Relaxed point defects in BiNbO4 (P-1)

Each is one defect in a periodic cell, named by the atoms that it adds and removes. Nearby atoms may have rearranged, and its site needn't be the most stable one. Unless it was free, the lattice is the bulk crystal's, which may come from another functional.

One interstitial Ru atom (Bi12Nb12O48Ru, charge +2), loosely relaxed in r2SCAN:
73
Lattice="5.5371 -7.927 0.0906 5.5103 -1.987 -7.718 11.0714 7.1003 0.1116" pbc="T T T"
O 9.965 0.411 -7.255
O 10.025 -7.185 -7.241
O 15.582 0.084 -7.208
Bi 12.223 -8.42 -6.671
O 14.139 -3.401 -6.678
O 8.508 -3.184 -6.654
Bi 12.285 -0.657 -6.663
Bi 17.893 -1.054 -6.615
O 14.046 4.1 -6.597
Nb 12.491 -4.248 -6.407
Nb 6.91 -4.174 -6.316
O 16.969 -3.027 -6.286
O 11.385 -2.643 -6.297
Nb 12.417 3.117 -6.303
O 5.821 -2.44 -6.235
O 13.262 -6.146 -5.941
O 7.842 -5.925 -5.945
O 13.364 1.414 -5.86
O 10.634 2.508 -5.461
O 16.192 2.233 -5.373
O 10.73 -5.025 -5.278
O 8.29 -0.733 -5.256
Nb 9.488 1.006 -5.186
Nb 9.494 -6.598 -5.103
O 19.595 -1.333 -5.143
O 13.82 -1.045 -5.12
Nb 15.088 0.714 -5.09
O 16.466 -0.711 -4.793
O 10.847 -0.303 -4.761
O 11.216 -7.61 -4.697
Bi 15.253 -2.74 -4.719
Bi 9.547 -2.468 -4.742
Bi 15.044 4.68 -4.685
O 7.513 -3.792 -4.258
Ru 12.305 -5.8 -4.157
O 13.192 -3.98 -4.234
O 12.963 3.618 -4.214
O 8.742 1.394 -3.432
O 9.023 -6.428 -3.319
O 14.701 0.922 -3.277
Bi 6.899 -7.692 -2.758
O 5.658 -2.224 -2.766
Bi 12.552 -0.36 -2.815
O 11.316 -2.416 -2.723
Bi 6.92 -0.239 -2.685
O 16.748 -2.656 -2.606
O 8.423 -1.887 -2.51
O 2.739 -1.499 -2.506
Nb 7.069 -3.615 -2.436
Nb 12.546 3.815 -2.37
O 11.381 -5.381 -2.257
Nb 12.645 -3.845 -2.339
O 13.872 -2.067 -2.339
O 11.364 2.369 -2.156
O 5.928 -5.089 -2.143
O 8.753 -4.278 -1.6
O 14.277 3.12 -1.635
O 8.765 3.421 -1.61
O 10.668 -0.067 -1.419
O 5.132 0.176 -1.304
Nb 9.625 -6.023 -1.227
Nb 15.193 1.402 -1.181
Nb 9.641 1.64 -1.244
O 16.272 -0.339 -1.119
Bi 4.232 -1.814 -0.954
O 8.024 -7.003 -0.9
Bi 9.908 -2.085 -0.923
O 13.587 0.389 -0.872
O 8.025 0.668 -0.859
Bi 9.848 5.587 -0.864
O 6.632 -2.809 -0.43
O 12.112 -3.338 -0.281
O 12.133 4.463 -0.288

One interstitial Ru atom (Bi12Nb12O48Ru, charge +4, atomic moments summing to 1.9 μB), loosely relaxed in r2SCAN:
73
Lattice="5.5371 -7.927 0.0906 5.5103 -1.987 -7.718 11.0714 7.1003 0.1116" pbc="T T T"
O 9.98 0.474 -7.289
O 10 -7.182 -7.208
O 15.663 0.094 -7.135
Bi 12.205 -8.456 -6.71
O 8.487 -3.294 -6.661
Bi 12.316 -0.702 -6.671
O 14.092 -3.393 -6.593
Bi 17.862 -1.182 -6.574
O 13.98 4.098 -6.581
Nb 12.433 -4.224 -6.433
Nb 6.867 -4.22 -6.302
O 11.315 -2.65 -6.336
O 5.79 -2.476 -6.261
O 16.892 -3.097 -6.214
Nb 12.404 3.088 -6.167
O 13.213 -6.16 -6.01
O 7.763 -5.994 -5.894
O 13.368 1.382 -5.851
O 8.322 -0.825 -5.387
Nb 9.547 0.899 -5.357
O 10.617 2.476 -5.388
O 10.706 -5.104 -5.325
O 16.14 2.248 -5.313
Nb 9.402 -6.684 -5.159
O 19.656 -1.398 -5.115
O 13.821 -1.063 -5.105
Nb 15.085 0.673 -5.027
O 11.288 -7.559 -4.676
Bi 9.503 -2.537 -4.736
O 16.447 -0.755 -4.725
O 10.847 -0.331 -4.727
Bi 15.106 4.567 -4.66
Bi 15.169 -2.794 -4.645
Ru 12.29 -5.847 -4.293
O 7.492 -3.804 -4.266
O 12.946 3.575 -4.185
O 12.981 -4.007 -4.145
O 8.485 1.357 -3.68
O 9.074 -6.442 -3.323
O 14.694 0.925 -3.231
O 5.647 -2.224 -2.807
Bi 12.481 -0.318 -2.772
Bi 17.913 -0.609 -2.656
O 16.736 -2.645 -2.57
O 11.291 -2.345 -2.622
Bi 6.941 -0.249 -2.643
O 8.425 -1.872 -2.536
O 11.515 -5.36 -2.429
Nb 7.055 -3.613 -2.439
O 2.686 -1.496 -2.448
O 13.842 -2.067 -2.295
Nb 12.529 3.827 -2.331
O 11.353 2.352 -2.165
O 5.915 -5.068 -2.102
Nb 12.62 -3.71 -2.105
O 8.794 -4.256 -1.653
O 14.262 3.141 -1.599
O 8.798 3.413 -1.614
Nb 9.604 -6.03 -1.319
O 10.689 -0.037 -1.34
O 5.139 0.227 -1.281
Nb 15.164 1.422 -1.164
O 16.286 -0.32 -1.085
Nb 9.697 1.698 -1.15
O 8.031 -6.951 -0.894
Bi 9.846 -2.045 -0.888
Bi 4.224 -1.786 -0.947
O 8.079 0.684 -0.851
O 13.576 0.392 -0.844
Bi 9.869 5.625 -0.799
O 6.664 -2.742 -0.479
O 12.057 4.407 -0.264
O 12.041 -3.412 -0.228

One interstitial Ru atom (Bi12Nb12O48Ru), loosely relaxed in r2SCAN:
73
Lattice="5.5371 -7.927 0.0906 5.5103 -1.987 -7.718 11.0714 7.1003 0.1116" pbc="T T T"
O 10.063 -7.268 -7.265
O 9.868 0.497 -7.335
O 15.499 0.171 -7.164
Bi 6.743 -0.605 -6.803
Bi 17.758 -1.069 -6.65
Bi 12.218 -0.751 -6.687
O 8.499 -3.146 -6.583
O 14.066 4.138 -6.602
O 14.035 -3.352 -6.496
O 5.747 -2.542 -6.474
Nb 6.938 -4.208 -6.258
O 11.315 -2.727 -6.286
O 16.895 -3.037 -6.195
Nb 12.458 3.188 -6.221
Nb 12.411 -4.28 -6.029
O 13.383 -6.152 -5.865
O 7.82 -5.978 -5.908
O 13.313 1.404 -5.882
O 10.66 -5.188 -5.394
O 10.688 2.495 -5.379
Nb 9.558 -6.707 -5.252
O 16.21 2.196 -5.348
O 19.328 -1.379 -5.114
O 13.738 -1.027 -5.087
O 8.222 -0.726 -5.129
Nb 15.022 0.752 -5.116
Nb 9.552 1.014 -5.095
O 5.364 -0.238 -5.005
O 10.872 -0.386 -4.856
O 16.355 -0.731 -4.789
Bi 15.172 4.875 -4.713
Bi 15.13 -2.692 -4.582
Bi 9.374 -2.491 -4.56
O 7.38 -3.601 -4.269
O 13.032 3.601 -4.195
O 12.946 -3.987 -4.122
O 9.226 -6.625 -3.382
O 14.634 0.953 -3.28
O 9.09 1.264 -3.311
Bi 18.058 -0.657 -2.806
Bi 12.533 -0.349 -2.774
Bi 6.954 -0.05 -2.815
O 16.846 -2.596 -2.611
O 11.292 -2.313 -2.578
O 5.719 -2.032 -2.645
O 2.849 -1.506 -2.571
O 8.368 -1.723 -2.43
Nb 12.639 3.835 -2.357
Nb 7.044 -3.526 -2.267
O 13.92 -2.015 -2.35
O 5.871 -4.988 -2.234
Nb 12.565 -3.791 -2.203
O 11.498 -5.325 -2.059
O 8.938 -4.289 -2.131
O 11.369 2.495 -2.131
O 14.322 3.141 -1.577
O 8.767 3.483 -1.62
Nb 9.609 -6.057 -1.413
O 16.334 -0.297 -1.225
O 10.852 0.137 -1.205
O 5.281 0.249 -1.197
Nb 15.209 1.383 -1.241
Nb 9.654 1.697 -1.24
O 2.577 0.727 -1.098
Bi 4.266 -1.664 -0.909
O 13.626 0.377 -0.856
O 8.074 0.645 -0.911
Bi 9.945 5.645 -0.843
Bi 9.839 -1.92 -0.7
O 12.207 4.472 -0.274
O 12.093 -3.215 -0.22
O 6.672 -2.985 -0.225
Ru 8.375 -4.153 -0.123

One interstitial Ru atom (Bi12Nb12O48Ru, charge +1, atomic moments summing to 1 μB), loosely relaxed in r2SCAN:
73
Lattice="5.5371 -7.927 0.0906 5.5103 -1.987 -7.718 11.0714 7.1003 0.1116" pbc="T T T"
O 10.078 -7.274 -7.27
O 9.8 0.507 -7.332
O 15.5 0.172 -7.157
Bi 6.727 -0.639 -6.777
Bi 17.764 -1.072 -6.652
Bi 12.236 -0.758 -6.679
O 8.488 -3.132 -6.598
O 14.052 4.135 -6.605
O 14.048 -3.359 -6.489
O 5.728 -2.565 -6.471
Nb 6.934 -4.217 -6.282
O 11.337 -2.735 -6.291
O 16.888 -3.04 -6.202
Nb 12.451 3.185 -6.211
Nb 12.447 -4.274 -5.977
O 7.828 -5.974 -5.923
O 13.318 1.406 -5.885
O 13.36 -6.164 -5.817
O 10.667 -5.189 -5.441
O 10.685 2.477 -5.375
Nb 9.566 -6.703 -5.278
O 16.226 2.186 -5.342
O 19.328 -1.373 -5.116
O 13.734 -1.028 -5.08
O 8.22 -0.732 -5.109
Nb 15.028 0.756 -5.117
Nb 9.543 1.01 -5.066
O 5.357 -0.243 -5
O 10.857 -0.403 -4.858
O 16.354 -0.735 -4.786
Bi 15.15 4.876 -4.709
Bi 15.152 -2.683 -4.569
Bi 9.404 -2.485 -4.592
O 7.384 -3.602 -4.28
O 13.018 3.602 -4.197
O 12.938 -3.978 -4.107
O 9.231 -6.593 -3.398
O 14.632 0.952 -3.279
O 9.083 1.27 -3.288
Bi 18.047 -0.664 -2.82
Bi 12.559 -0.34 -2.796
Bi 6.963 -0.046 -2.808
O 5.723 -2.037 -2.651
O 16.843 -2.602 -2.614
O 11.288 -2.298 -2.577
O 2.848 -1.508 -2.562
O 8.37 -1.725 -2.421
Nb 12.638 3.83 -2.354
O 5.876 -4.991 -2.252
Nb 7.023 -3.526 -2.335
O 13.918 -2.014 -2.349
Nb 12.553 -3.777 -2.165
O 11.503 -5.32 -2.055
O 8.926 -4.266 -2.081
O 11.373 2.478 -2.118
O 14.325 3.141 -1.581
O 8.754 3.486 -1.598
Nb 9.607 -6.072 -1.456
O 16.337 -0.294 -1.234
O 10.851 0.126 -1.195
O 5.269 0.25 -1.212
Nb 15.206 1.379 -1.245
Nb 9.649 1.722 -1.232
O 2.571 0.75 -1.12
Bi 4.265 -1.673 -0.905
O 13.628 0.376 -0.856
O 8.089 0.638 -0.896
Bi 9.88 -1.828 -0.751
Bi 9.94 5.659 -0.837
O 6.763 -3.01 -0.256
O 12.203 4.466 -0.287
O 12.056 -3.212 -0.219
Ru 8.362 -4.195 -0.074

One interstitial Ru atom (Bi12Nb12O48Ru, charge +3, atomic moments summing to 1 μB), loosely relaxed in r2SCAN:
73
Lattice="5.5371 -7.927 0.0906 5.5103 -1.987 -7.718 11.0714 7.1003 0.1116" pbc="T T T"
O 9.949 0.458 -7.257
O 10.001 -7.176 -7.219
O 15.641 0.086 -7.175
Bi 12.214 -8.432 -6.677
O 8.494 -3.258 -6.653
Bi 12.301 -0.697 -6.668
O 14.106 -3.411 -6.645
Bi 17.902 -1.123 -6.571
O 14.011 4.103 -6.586
Nb 12.455 -4.257 -6.43
Nb 6.876 -4.211 -6.307
O 16.929 -3.064 -6.253
O 11.346 -2.658 -6.312
Nb 12.408 3.088 -6.26
O 5.811 -2.458 -6.232
O 13.233 -6.14 -5.954
O 7.797 -5.967 -5.892
O 13.372 1.391 -5.857
O 10.632 2.492 -5.424
O 10.699 -5.055 -5.286
O 8.316 -0.791 -5.339
Nb 9.532 0.941 -5.273
O 16.154 2.24 -5.333
Nb 9.446 -6.644 -5.107
O 19.659 -1.376 -5.12
O 13.829 -1.065 -5.132
Nb 15.078 0.684 -5.048
O 16.448 -0.749 -4.755
O 11.282 -7.543 -4.65
Bi 15.229 -2.771 -4.704
Bi 9.512 -2.525 -4.742
O 10.846 -0.314 -4.718
Bi 15.085 4.593 -4.675
O 7.501 -3.801 -4.257
Ru 12.296 -5.797 -4.205
O 13.044 -3.951 -4.199
O 12.947 3.59 -4.201
O 8.551 1.375 -3.587
O 9.04 -6.445 -3.304
O 14.687 0.911 -3.25
O 5.641 -2.224 -2.784
Bi 12.507 -0.357 -2.778
O 11.293 -2.4 -2.666
O 16.729 -2.659 -2.587
Bi 17.926 -0.601 -2.629
Bi 6.91 -0.251 -2.636
O 8.403 -1.887 -2.505
O 2.687 -1.502 -2.458
Nb 7.045 -3.621 -2.438
Nb 12.528 3.814 -2.366
O 11.388 -5.37 -2.284
O 13.84 -2.068 -2.283
Nb 12.628 -3.816 -2.249
O 11.339 2.353 -2.169
O 5.906 -5.09 -2.128
O 8.748 -4.276 -1.617
O 14.261 3.125 -1.626
O 8.775 3.396 -1.637
O 10.653 -0.068 -1.391
Nb 9.605 -6.024 -1.254
O 5.112 0.193 -1.265
Nb 15.169 1.413 -1.162
Nb 9.675 1.659 -1.187
O 16.252 -0.339 -1.095
O 8.008 -6.981 -0.882
Bi 9.874 -2.092 -0.908
Bi 4.203 -1.813 -0.94
O 13.56 0.403 -0.85
O 8.041 0.685 -0.837
Bi 9.841 5.594 -0.832
O 6.619 -2.8 -0.457
O 12.094 -3.374 -0.254
O 12.097 4.414 -0.264

One interstitial Ag atom (AgBi12Nb12O48, charge +1), loosely relaxed in r2SCAN:
73
Lattice="5.5371 -7.927 0.0906 5.5103 -1.987 -7.718 11.0714 7.1003 0.1116" pbc="T T T"
O 9.899 0.28 -7.298
O 9.962 -7.299 -7.246
O 15.423 0.093 -7.162
Bi 12.197 -8.451 -6.713
O 8.534 -3.214 -6.653
Bi 12.149 -0.743 -6.725
O 14.028 -3.427 -6.617
Bi 17.791 -1.04 -6.612
O 14.088 4.225 -6.59
O 11.333 -2.762 -6.353
Nb 12.443 -4.47 -6.272
Nb 6.931 -4.19 -6.316
O 5.824 -2.485 -6.345
Nb 12.486 3.238 -6.331
O 16.89 -3.032 -6.2
O 13.294 -6.246 -5.867
O 7.776 -5.98 -5.947
O 13.339 1.477 -5.929
O 10.684 2.303 -5.707
O 10.642 -5.162 -5.471
O 16.194 2.247 -5.376
Nb 9.431 0.884 -5.282
Nb 9.496 -6.639 -5.194
O 8.214 -0.829 -5.231
O 13.646 -0.931 -5.098
Nb 15.001 0.83 -5.117
O 19.292 -1.327 -5.036
O 10.822 -0.514 -4.894
O 5.302 -0.176 -4.949
Bi 9.616 -2.522 -4.76
Bi 15.027 -2.531 -4.79
O 16.34 -0.659 -4.822
Bi 15.155 4.915 -4.695
O 12.942 -4.009 -4.216
O 7.467 -3.786 -4.25
O 12.964 3.578 -4.161
Ag 10.262 3.127 -3.702
O 9.107 -6.427 -3.363
O 9.122 1.086 -3.387
O 14.606 0.984 -3.28
Bi 6.967 -0.098 -2.899
O 5.733 -2.108 -2.751
Bi 12.503 -0.338 -2.793
O 11.254 -2.363 -2.68
Bi 18.038 -0.636 -2.749
O 16.815 -2.659 -2.573
O 2.814 -1.491 -2.477
Nb 12.598 -3.82 -2.371
Nb 7.063 -3.577 -2.428
O 13.891 -2.029 -2.417
O 8.333 -1.782 -2.429
Nb 12.702 3.838 -2.306
O 5.907 -5.043 -2.157
O 11.428 -5.254 -2.063
O 11.519 2.351 -1.931
O 8.817 3.38 -1.76
O 8.78 -4.238 -1.658
O 14.389 3.171 -1.56
O 5.211 0.229 -1.38
Nb 9.618 -6.026 -1.322
O 16.286 -0.344 -1.19
O 10.719 -0.079 -1.214
Nb 15.19 1.354 -1.221
Nb 9.617 1.57 -1.204
O 8.015 -7.014 -0.979
O 7.992 0.646 -0.963
Bi 9.855 -2.09 -0.875
Bi 4.372 -1.751 -0.905
O 13.578 0.372 -0.892
Bi 9.87 5.602 -0.908
O 12.234 -3.134 -0.326
O 6.607 -2.945 -0.347
O 12.143 4.469 -0.277

One interstitial Ag atom (AgBi12Nb12O48, charge +3), loosely relaxed in r2SCAN:
73
Lattice="5.5371 -7.927 0.0906 5.5103 -1.987 -7.718 11.0714 7.1003 0.1116" pbc="T T T"
Ag 13.815 -6.234 -7.585
O 9.818 0.462 -7.335
O 10.05 -7.266 -7.23
O 15.516 0.162 -7.145
O 8.468 -3.167 -6.667
Bi 6.681 -0.732 -6.707
Bi 12.299 -0.698 -6.676
Bi 17.768 -1.103 -6.6
O 14.036 4.159 -6.582
O 14.07 -3.46 -6.462
O 5.744 -2.603 -6.368
Nb 6.913 -4.296 -6.326
O 11.34 -2.699 -6.32
O 16.877 -3.07 -6.156
Nb 12.443 3.181 -6.204
Nb 12.424 -4.236 -5.96
O 7.83 -6.005 -5.933
O 13.329 1.397 -5.866
O 13.312 -6.189 -5.682
O 10.609 -5.138 -5.411
O 10.686 2.42 -5.372
Nb 9.581 -6.7 -5.288
O 16.253 2.155 -5.319
O 13.764 -1.043 -5.101
O 8.228 -0.783 -5.101
Nb 15.04 0.738 -5.084
O 19.301 -1.356 -5.019
O 5.333 -0.232 -4.952
Nb 9.571 0.955 -5.038
O 10.871 -0.461 -4.855
O 16.358 -0.753 -4.753
Bi 9.526 -2.505 -4.722
Bi 15.083 4.87 -4.663
Bi 15.16 -2.717 -4.556
O 7.486 -3.75 -4.281
O 13.009 3.598 -4.18
O 12.901 -3.944 -4.096
O 9.212 -6.525 -3.358
O 9.1 1.2 -3.262
O 14.645 0.95 -3.247
Bi 18.027 -0.664 -2.77
Bi 12.568 -0.323 -2.762
Bi 7.049 -0.05 -2.825
O 5.713 -2.093 -2.686
O 16.828 -2.631 -2.586
O 11.251 -2.32 -2.583
Nb 7.009 -3.51 -2.501
O 8.355 -1.768 -2.448
O 2.815 -1.509 -2.43
O 13.889 -2.023 -2.319
Nb 12.609 3.81 -2.341
O 5.897 -4.978 -2.173
Nb 12.536 -3.778 -2.153
O 11.401 2.39 -2.107
O 11.511 -5.345 -2.05
O 8.809 -4.285 -1.769
O 14.323 3.15 -1.558
O 8.755 3.452 -1.613
Nb 9.699 -6.239 -1.485
O 16.315 -0.311 -1.177
O 5.236 0.144 -1.233
O 10.833 0.05 -1.174
Nb 15.207 1.367 -1.221
Nb 9.664 1.741 -1.212
O 8.048 -7.011 -0.992
Bi 4.283 -1.858 -0.857
O 8.111 0.614 -0.878
Bi 9.888 -1.817 -0.837
O 13.617 0.388 -0.845
Bi 9.884 5.651 -0.827
O 12.132 4.383 -0.282
O 12.075 -3.223 -0.217
O 6.77 -3.017 -0.213

One interstitial Ag atom (AgBi12Nb12O48, charge -1), loosely relaxed in r2SCAN:
73
Lattice="5.5371 -7.927 0.0906 5.5103 -1.987 -7.718 11.0714 7.1003 0.1116" pbc="T T T"
O 9.984 0.382 -7.283
O 9.896 -7.278 -7.24
O 15.458 0.091 -7.183
Ag 9.002 -1.706 -7.096
Bi 12.001 -8.255 -6.657
Bi 17.709 -1.041 -6.658
Bi 12.208 -0.746 -6.691
O 14.099 4.211 -6.565
O 14.107 -3.431 -6.543
O 8.708 -3.66 -6.428
O 5.879 -2.447 -6.36
O 16.859 -3.049 -6.259
Nb 6.88 -4.156 -6.193
O 11.367 -2.739 -6.243
Nb 12.471 3.236 -6.169
Nb 12.439 -4.385 -6.134
O 13.317 -6.234 -5.889
O 7.633 -6.057 -5.888
O 13.286 1.408 -5.886
O 10.729 -5.279 -5.481
O 10.659 2.468 -5.509
O 16.16 2.192 -5.419
Nb 9.414 -6.624 -5.301
Nb 9.482 1.023 -5.265
Nb 15.019 0.707 -5.22
O 19.207 -1.345 -4.985
O 13.683 -1.052 -5.032
O 8.136 -0.754 -5.041
O 10.739 -8.11 -4.826
O 16.322 -0.756 -4.802
O 10.788 -0.465 -4.818
Bi 15.078 -2.724 -4.609
Bi 15.054 4.936 -4.615
Bi 9.607 -2.397 -4.343
O 7.361 -3.739 -4.173
O 12.923 3.65 -4.171
O 12.963 -3.991 -4.142
O 9.144 -6.339 -3.387
O 9.152 1.279 -3.358
O 14.692 0.97 -3.292
Bi 6.995 -7.7 -2.923
Bi 7.018 -0.033 -2.917
Bi 12.538 -0.314 -2.83
O 5.785 -2.031 -2.747
O 16.826 -2.563 -2.568
O 11.294 -2.279 -2.645
O 2.866 -1.438 -2.552
O 13.942 -1.973 -2.369
O 8.432 -1.691 -2.422
Nb 7.1 -3.514 -2.285
Nb 12.581 3.894 -2.255
Nb 12.657 -3.742 -2.227
O 11.479 -5.207 -2.058
O 5.889 -4.93 -2.037
O 11.443 2.419 -2.018
O 8.862 -4.121 -1.649
O 14.341 3.212 -1.59
O 8.821 3.485 -1.631
Nb 9.688 -5.957 -1.476
O 5.178 0.268 -1.379
Nb 9.627 1.642 -1.354
Nb 15.149 1.349 -1.343
O 10.74 -0.015 -1.202
O 7.938 -6.793 -1.066
O 16.281 -0.277 -1.129
Bi 4.437 -1.902 -0.996
O 7.983 0.705 -0.965
O 13.517 0.418 -0.902
Bi 9.914 5.659 -0.8
Bi 9.942 -1.992 -0.675
O 12.17 -3.125 -0.256
O 6.631 -2.839 -0.317
O 12.148 4.531 -0.268

One interstitial Ag atom (AgBi12Nb12O48, charge +2, atomic moments summing to 0.9 μB), loosely relaxed in r2SCAN:
73
Lattice="5.5371 -7.927 0.0906 5.5103 -1.987 -7.718 11.0714 7.1003 0.1116" pbc="T T T"
O 9.981 0.379 -7.31
O 9.941 -7.3 -7.243
O 15.437 0.133 -7.165
Bi 12.173 -0.794 -6.756
Bi 12.163 -8.459 -6.726
O 8.521 -3.238 -6.681
O 14.049 -3.428 -6.587
Bi 17.83 -1.042 -6.602
O 14.077 4.222 -6.565
O 11.328 -2.795 -6.387
Nb 12.463 -4.487 -6.27
Nb 6.909 -4.204 -6.327
O 5.813 -2.494 -6.343
Nb 12.485 3.245 -6.304
O 16.894 -3.021 -6.176
O 13.313 -6.263 -5.854
O 7.772 -5.984 -5.94
O 13.316 1.467 -5.901
O 10.644 -5.168 -5.484
O 10.68 2.363 -5.515
Nb 9.453 0.8 -5.353
O 8.232 -0.855 -5.27
O 16.191 2.251 -5.349
Nb 9.499 -6.637 -5.195
O 13.688 -0.947 -5.132
Nb 14.988 0.845 -5.118
O 19.296 -1.325 -5.007
O 10.841 -0.56 -4.928
O 5.303 -0.176 -4.947
Bi 9.616 -2.571 -4.792
Bi 15.091 -2.493 -4.793
Bi 4.09 -2.186 -4.783
O 16.346 -0.661 -4.827
O 7.473 -3.78 -4.26
O 12.897 -4.024 -4.207
O 12.949 3.599 -4.16
Ag 9.948 3.099 -3.695
O 9.128 -6.419 -3.351
O 9.197 1.048 -3.405
O 14.59 0.969 -3.278
Bi 6.952 -0.085 -2.893
Bi 6.978 -7.734 -2.847
O 5.742 -2.088 -2.757
Bi 12.516 -0.31 -2.785
O 11.228 -2.371 -2.664
O 16.795 -2.642 -2.585
Nb 12.562 -3.782 -2.374
Nb 7.065 -3.562 -2.441
O 13.889 -2.017 -2.449
O 8.328 -1.763 -2.424
O 2.798 -1.49 -2.445
Nb 12.662 3.84 -2.322
O 5.885 -5.009 -2.161
O 11.458 -5.263 -2.056
O 11.484 2.332 -2.028
O 8.895 3.393 -1.84
O 8.797 -4.224 -1.68
O 14.341 3.164 -1.556
O 5.219 0.235 -1.363
Nb 9.633 -6.005 -1.346
O 16.306 -0.321 -1.173
O 10.749 -0.09 -1.166
Nb 15.186 1.373 -1.227
Nb 9.673 1.543 -1.181
O 8.048 -6.983 -0.957
O 8.016 0.667 -0.986
Bi 9.824 -2.099 -0.866
Bi 4.374 -1.755 -0.893
O 13.584 0.356 -0.897
Bi 15.399 -2.292 -0.826
O 12.25 -3.161 -0.301
O 6.652 -2.955 -0.347
O 12.074 4.441 -0.277

One interstitial Mg atom (Bi12MgNb12O48, charge +2), loosely relaxed in r2SCAN:
73
Lattice="5.5371 -7.927 0.0906 5.5103 -1.987 -7.718 11.0714 7.1003 0.1116" pbc="T T T"
O 9.927 -7.18 -7.252
O 10.1 0.298 -7.34
O 15.426 0.087 -7.179
Mg 9.463 -1.647 -7.148
O 8.545 -3.314 -6.798
Bi 12.115 -8.349 -6.714
Bi 17.762 -1.062 -6.584
Bi 12.355 -0.728 -6.58
O 14.03 4.171 -6.605
O 14.009 -3.352 -6.504
Nb 6.933 -4.193 -6.35
O 5.847 -2.477 -6.366
O 11.232 -2.68 -6.303
Nb 12.433 3.161 -6.271
Nb 12.411 -4.389 -6.239
O 16.85 -3.06 -6.231
O 13.316 -6.185 -5.876
O 7.759 -5.976 -5.906
O 13.339 1.419 -5.843
O 8.436 -0.865 -5.542
O 10.652 2.428 -5.484
O 10.665 -5.166 -5.419
O 16.206 2.218 -5.371
Nb 9.486 -6.62 -5.209
Nb 9.45 1.018 -5.184
Nb 15.074 0.761 -5.083
O 19.295 -1.323 -5.025
O 10.815 -8.091 -4.861
O 13.772 -1.028 -4.947
O 16.389 -0.721 -4.784
O 10.859 -0.438 -4.757
Bi 15.114 4.9 -4.727
Bi 15.159 -2.727 -4.62
O 7.506 -3.77 -4.251
Bi 9.691 -2.415 -4.325
O 12.921 3.631 -4.218
O 12.914 -3.963 -4.147
O 9.022 1.2 -3.377
O 9.122 -6.427 -3.319
O 14.68 0.954 -3.247
Bi 7.054 -7.717 -2.762
O 5.734 -2.122 -2.792
Bi 12.515 -0.318 -2.797
Bi 6.853 0.004 -2.729
O 16.787 -2.606 -2.577
O 11.232 -2.338 -2.605
Nb 7.077 -3.535 -2.451
O 8.388 -1.709 -2.494
O 2.793 -1.537 -2.487
Nb 12.531 3.819 -2.396
Nb 12.664 -3.788 -2.302
O 13.846 -2.037 -2.289
O 11.539 -5.385 -2.112
O 5.915 -4.948 -2.084
O 11.374 2.346 -2.147
O 8.857 -4.155 -1.679
O 14.256 3.11 -1.653
O 8.795 3.441 -1.663
Nb 9.731 -5.848 -1.428
Nb 9.64 1.652 -1.268
O 10.738 -0.025 -1.221
O 5.089 0.123 -1.242
Nb 15.154 1.35 -1.222
O 16.33 -0.283 -1.103
Bi 4.34 -2.083 -1.035
O 8.01 0.656 -0.943
O 2.612 0.986 -0.924
O 13.59 0.367 -0.849
Bi 9.896 5.644 -0.818
Bi 9.851 -1.949 -0.731
O 12.073 -3.234 -0.262
O 6.701 -2.837 -0.34
O 12.058 4.386 -0.281

One interstitial Mg atom (Bi12MgNb12O48), loosely relaxed in r2SCAN:
73
Lattice="5.5371 -7.927 0.0906 5.5103 -1.987 -7.718 11.0714 7.1003 0.1116" pbc="T T T"
Mg 11.665 -6.43 -7.393
O 9.928 -7.333 -7.264
O 15.455 0.026 -7.186
O 9.883 0.261 -7.213
Bi 7.033 -1.116 -6.791
Bi 17.732 -1.112 -6.673
Bi 12.128 -0.706 -6.711
O 8.312 -2.919 -6.582
O 14.056 4.177 -6.592
O 14.146 -3.35 -6.496
O 5.662 -2.692 -6.395
O 16.871 -3.054 -6.261
Nb 6.901 -4.362 -6.209
O 11.288 -2.709 -6.2
O 13.287 -6.196 -6.073
Nb 12.455 3.205 -6.13
Nb 12.523 -4.206 -6.001
O 7.869 -5.982 -5.9
O 13.278 1.374 -5.922
O 10.797 -5.374 -5.642
O 16.232 2.051 -5.459
O 10.611 2.461 -5.535
Nb 9.404 1.043 -5.293
Nb 9.593 -6.8 -5.198
Nb 14.986 0.633 -5.225
O 19.238 -1.37 -4.998
O 13.667 -1.065 -5.004
O 8.193 -0.747 -4.964
O 5.277 -0.329 -4.933
O 16.341 -0.808 -4.794
O 10.798 -0.426 -4.811
Bi 15.096 4.869 -4.645
Bi 15.141 -2.697 -4.501
Bi 9.638 -2.347 -4.498
O 7.333 -3.822 -4.171
O 12.912 3.576 -4.189
O 12.946 -4.027 -4.097
O 9.283 -6.381 -3.35
O 9.092 1.294 -3.371
O 14.74 0.943 -3.31
Bi 12.524 -0.374 -2.853
Bi 18.081 -0.691 -2.82
Bi 7.003 -0.009 -2.847
O 11.278 -2.32 -2.653
O 5.708 -2.047 -2.691
O 16.865 -2.618 -2.573
O 2.874 -1.506 -2.552
O 13.95 -2.02 -2.355
O 8.401 -1.735 -2.431
Nb 7.099 -3.429 -2.347
Nb 12.629 3.81 -2.259
Nb 12.614 -3.773 -2.115
O 11.44 2.366 -2.036
O 11.487 -5.288 -1.923
O 6.005 -4.887 -1.721
O 8.787 -4.2 -1.567
O 14.359 3.115 -1.643
O 8.798 3.451 -1.595
Nb 9.651 -5.972 -1.36
Nb 9.632 1.626 -1.356
Nb 15.147 1.283 -1.322
O 16.312 -0.346 -1.207
O 10.753 -0.047 -1.213
O 5.251 0.24 -1.242
O 8.075 -7.08 -1.043
Bi 4.369 -1.681 -0.896
O 13.553 0.341 -0.88
O 8.011 0.65 -0.95
Bi 9.913 5.635 -0.769
Bi 9.921 -1.986 -0.689
O 12.109 -3.145 -0.25
O 6.637 -2.675 -0.287
O 12.227 4.403 -0.264
